Relaxed surfaces of Hf3N5Sc2 (I4/mmm)

Miller indices refer to the conventional cell with roughly a = 3.2 Å, c = 22.6 Å. A slab's termination, or an adsorbate's site, needn't be the most stable one. Unless it was free, the lattice is the bulk crystal's, which may come from another functional.

A (001) slab (3 Hf, 5 N and 2 Sc atoms), relaxed in r2SCAN with the first 2 atoms held:
10
Lattice="3.1888 0 0 0 3.1888 0 0 0 24.0045" pbc="T T F"
Sc 1.594 1.594 11.949
N 0 0 12.009
N 0 0 7.465
Hf 1.594 1.594 7.611
N 1.594 1.594 9.686
Sc 0 0 9.795
Hf 0 0 14.198
N 1.594 1.594 14.216
Hf 1.594 1.594 16.385
N 0 0 16.563

A (001) slab with H added as an adsorbate (1 H, 12 Hf, 20 N and 8 Sc atoms), relaxed in r2SCAN with the first 24 atoms held:
41
Lattice="6.3776 0 0 0 6.3776 0 0 0 24.0045" pbc="T T F"
N 0 0 6.215
N 3.189 0 6.215
N 0 3.189 6.215
N 3.189 3.189 6.215
Hf 1.594 1.594 6.361
Hf 4.783 1.594 6.361
Hf 1.594 4.783 6.361
Hf 4.783 4.783 6.361
N 1.594 1.594 8.436
N 4.783 1.594 8.436
N 1.594 4.783 8.436
N 4.783 4.783 8.436
Sc 0 0 8.545
Sc 3.189 0 8.545
Sc 0 3.189 8.545
Sc 3.189 3.189 8.545
Sc 1.594 1.594 10.699
Sc 4.783 1.594 10.699
Sc 1.594 4.783 10.699
Sc 4.783 4.783 10.699
N 0 0 10.759
N 3.189 0 10.759
N 0 3.189 10.759
N 3.189 3.189 10.759
Hf 0.021 0.021 12.943
Hf 3.171 0.021 12.943
Hf 0.021 3.171 12.943
Hf 3.171 3.171 12.942
N 1.596 1.596 12.984
N 4.784 1.596 12.995
N 1.596 4.784 12.995
N 4.784 4.784 13.015
Hf 4.785 4.785 15.14
Hf 4.785 1.596 15.161
Hf 1.596 4.785 15.161
N 3.2 3.2 15.267
N 6.37 3.2 15.267
N 3.2 6.37 15.267
N 6.37 6.37 15.267
Hf 1.596 1.596 15.407
H 1.596 1.596 17.292

A (001) slab with H added as an adsorbate (1 H, 12 Hf, 20 N and 8 Sc atoms), relaxed in r2SCAN with the first 24 atoms held:
41
Lattice="6.3776 0 0 0 6.3776 0 0 0 24.0045" pbc="T T F"
N 0 0 6.192
N 3.189 0 6.192
N 0 3.189 6.192
N 3.189 3.189 6.192
Hf 1.594 1.594 6.369
Hf 4.783 1.594 6.369
Hf 1.594 4.783 6.369
Hf 4.783 4.783 6.369
N 1.594 1.594 8.538
N 4.783 1.594 8.538
N 1.594 4.783 8.538
N 4.783 4.783 8.538
Hf 0 0 8.556
Hf 3.189 0 8.556
Hf 0 3.189 8.556
Hf 3.189 3.189 8.556
N 0 0 10.746
N 3.189 0 10.746
N 0 3.189 10.746
N 3.189 3.189 10.746
Sc 1.594 1.594 10.806
Sc 4.783 1.594 10.806
Sc 1.594 4.783 10.806
Sc 4.783 4.783 10.806
Sc 0.022 0.022 12.97
Sc 3.166 0.022 12.97
N 1.594 1.594 13.039
Sc 0.022 3.166 12.97
Sc 3.166 3.166 12.97
N 4.783 1.594 13.085
N 1.594 4.783 13.085
N 4.783 4.783 13.066
Hf 4.783 4.783 15.121
Hf 4.783 1.594 15.161
N 3.201 3.201 15.25
N 6.366 3.201 15.25
Hf 1.594 4.783 15.161
N 3.201 6.366 15.25
N 6.366 6.366 15.25
Hf 1.594 1.594 15.365
H 1.594 1.594 17.27

A (110) slab (12 Hf, 20 N and 8 Sc atoms), relaxed in r2SCAN:
40
Lattice="4.5096 0 0 -2.2548 11.2847 0 0 0 21.7644" pbc="T T F"
N 2.255 0 7.479
N 0 2.252 7.495
N 2.255 4.476 7.488
N 0 6.808 7.488
N 2.255 9.033 7.495
Hf 0 0 7.599
Hf 2.254 2.318 7.609
Sc 0 4.546 7.567
Sc 2.255 6.738 7.567
Hf 0.001 8.966 7.609
N 0 0 9.631
N 2.255 2.295 9.674
N 0 4.504 9.717
N 2.255 6.781 9.717
N 0 8.99 9.674
Hf 2.255 0 9.84
Hf 0 2.301 9.821
Sc 2.255 4.563 9.78
Sc 0 6.722 9.78
Hf 2.255 8.983 9.821
Hf 0 0 11.924
Hf 2.255 2.301 11.943
Hf 0 8.983 11.943
N 2.255 4.504 12.048
Sc 0 4.563 11.984
Sc 2.255 6.722 11.984
N 0 6.781 12.048
N 2.255 0 12.134
N 0 2.295 12.09
N 2.255 8.99 12.09
Hf 2.255 0 14.165
Hf -0.001 2.318 14.156
Sc 2.255 4.546 14.198
Sc 0 6.738 14.198
Hf 2.255 8.966 14.156
N 0 0 14.286
N 2.255 2.252 14.269
N 0 4.476 14.276
N 2.255 6.808 14.276
N 0 9.033 14.269

A (110) slab with H added as an adsorbate (1 H, 24 Hf, 40 N and 16 Sc atoms), relaxed in r2SCAN with the first 40 atoms held:
81
Lattice="9.0193 0 0 -2.2548 11.2847 0 0 0 21.7644" pbc="T T F"
N 2.255 0 6.229
N 6.764 0 6.229
N 0 2.252 6.245
N 4.51 2.252 6.245
N 2.255 4.476 6.238
N 6.765 4.476 6.238
N 0 6.808 6.238
N 4.51 6.808 6.238
N 2.255 9.033 6.245
N 6.764 9.033 6.245
Hf 0 0 6.349
Hf 4.51 0 6.349
Sc 0 4.546 6.317
Sc 4.509 4.546 6.317
Sc 2.255 6.738 6.317
Sc 6.765 6.738 6.317
Hf 2.254 2.318 6.359
Hf 6.764 2.318 6.359
Hf 0.001 8.966 6.359
Hf 4.51 8.966 6.359
N 0 0 8.381
N 4.51 0 8.381
N 2.255 2.295 8.424
N 6.764 2.295 8.424
N 0 8.99 8.424
N 4.51 8.99 8.424
N 0 4.504 8.467
N 4.51 4.504 8.467
Sc 2.255 4.563 8.53
Sc 6.764 4.563 8.53
Sc 0 6.722 8.53
Sc 4.51 6.722 8.53
N 2.255 6.781 8.467
N 6.764 6.781 8.467
Hf 2.255 0 8.59
Hf 6.764 0 8.59
Hf 0 2.301 8.571
Hf 4.51 2.301 8.571
Hf 2.255 8.983 8.571
Hf 6.765 8.983 8.571
Hf 2.254 2.294 10.693
Hf 6.765 2.292 10.693
Sc -0.002 4.563 10.737
Sc 4.511 4.56 10.736
Sc 2.255 6.728 10.736
Hf -0.033 8.983 10.707
Hf 4.543 8.981 10.707
Hf 2.255 11.279 10.67
Hf 6.765 11.265 10.68
N 0 2.295 10.842
N 4.51 2.292 10.844
N 2.255 4.502 10.798
N 6.765 4.501 10.797
N -0.002 6.782 10.804
N 4.512 6.782 10.804
Sc 6.765 6.754 10.755
N 2.255 8.992 10.844
N 6.765 9 10.836
N -0.001 11.281 10.887
N 4.511 11.28 10.886
Hf -0.001 2.32 12.905
Hf 4.51 2.315 12.907
Sc 2.255 4.545 12.949
Sc 6.764 4.548 12.948
Hf 2.254 8.963 12.903
Hf -0.008 11.278 12.923
Hf 4.517 11.277 12.923
N -0.001 0.012 12.984
N 2.253 2.247 13.017
N 6.765 2.245 13.015
N 0 4.478 13.021
N 4.51 4.472 13.023
Sc 0 6.735 12.961
Sc 4.51 6.734 12.961
N 2.255 6.808 13.025
N 6.764 6.788 13.013
N 0.01 9.038 12.992
N 4.499 9.038 12.992
N 2.255 11.279 13.03
Hf 6.765 8.949 13.144
H 6.767 9.104 15.053

A (110) slab with H added as an adsorbate (1 H, 24 Hf, 40 N and 16 Sc atoms), relaxed in r2SCAN with the first 40 atoms held:
81
Lattice="9.0193 0 0 -2.2548 11.2847 0 0 0 21.7644" pbc="T T F"
N 2.255 0 6.229
N 6.764 0 6.229
N 0 2.252 6.245
N 4.51 2.252 6.245
N 2.255 4.476 6.238
N 6.765 4.476 6.238
N 0 6.808 6.238
N 4.51 6.808 6.238
N 2.255 9.033 6.245
N 6.764 9.033 6.245
Hf 0 0 6.349
Hf 4.51 0 6.349
Sc 0 4.546 6.317
Sc 4.509 4.546 6.317
Sc 2.255 6.738 6.317
Sc 6.765 6.738 6.317
Hf 2.254 2.318 6.359
Hf 6.764 2.318 6.359
Hf 0.001 8.966 6.359
Hf 4.51 8.966 6.359
N 0 0 8.381
N 4.51 0 8.381
N 2.255 2.295 8.424
N 6.764 2.295 8.424
N 0 8.99 8.424
N 4.51 8.99 8.424
N 0 4.504 8.467
N 4.51 4.504 8.467
Sc 2.255 4.563 8.53
Sc 6.764 4.563 8.53
Sc 0 6.722 8.53
Sc 4.51 6.722 8.53
N 2.255 6.781 8.467
N 6.764 6.781 8.467
Hf 2.255 0 8.59
Hf 6.764 0 8.59
Hf 0 2.301 8.571
Hf 4.51 2.301 8.571
Hf 2.255 8.983 8.571
Hf 6.765 8.983 8.571
Hf 4.513 0.005 10.674
Hf 2.261 2.269 10.704
Hf 6.775 2.298 10.692
Sc 0.005 4.552 10.737
Sc 4.504 4.565 10.74
Sc 2.247 6.748 10.749
Sc 6.755 6.722 10.732
Hf 0.001 8.987 10.702
Hf 4.476 8.99 10.701
Hf -2.224 11.28 10.678
N 4.517 2.302 10.839
N 2.257 4.502 10.805
N 6.765 4.504 10.801
N -0.008 6.774 10.791
N 4.497 6.788 10.809
N 6.748 8.989 10.836
N 6.784 0.001 10.879
N 0.011 2.285 10.854
N 2.247 9.003 10.884
N 0.01 11.28 10.933
Hf 6.769 0.002 12.911
N 4.581 0.068 12.889
Hf 0.023 2.306 12.92
Hf 4.517 2.321 12.904
Sc -0.013 6.737 12.941
N -0.076 8.967 12.888
Hf 6.757 8.961 12.899
N 2.273 2.234 13.033
N 6.783 2.252 13.019
N 0.004 4.463 13.024
N 4.509 4.486 13.024
Sc 6.763 4.549 12.953
Sc 2.257 4.556 12.954
N 2.235 6.817 13.048
Sc 4.489 6.759 12.962
N 6.747 6.8 13.025
Hf 2.195 9.011 13.037
N 4.487 9.05 13.031
N -2.23 11.272 13.045
Hf 0.066 11.219 13.053
H 1.151 10.131 14.634
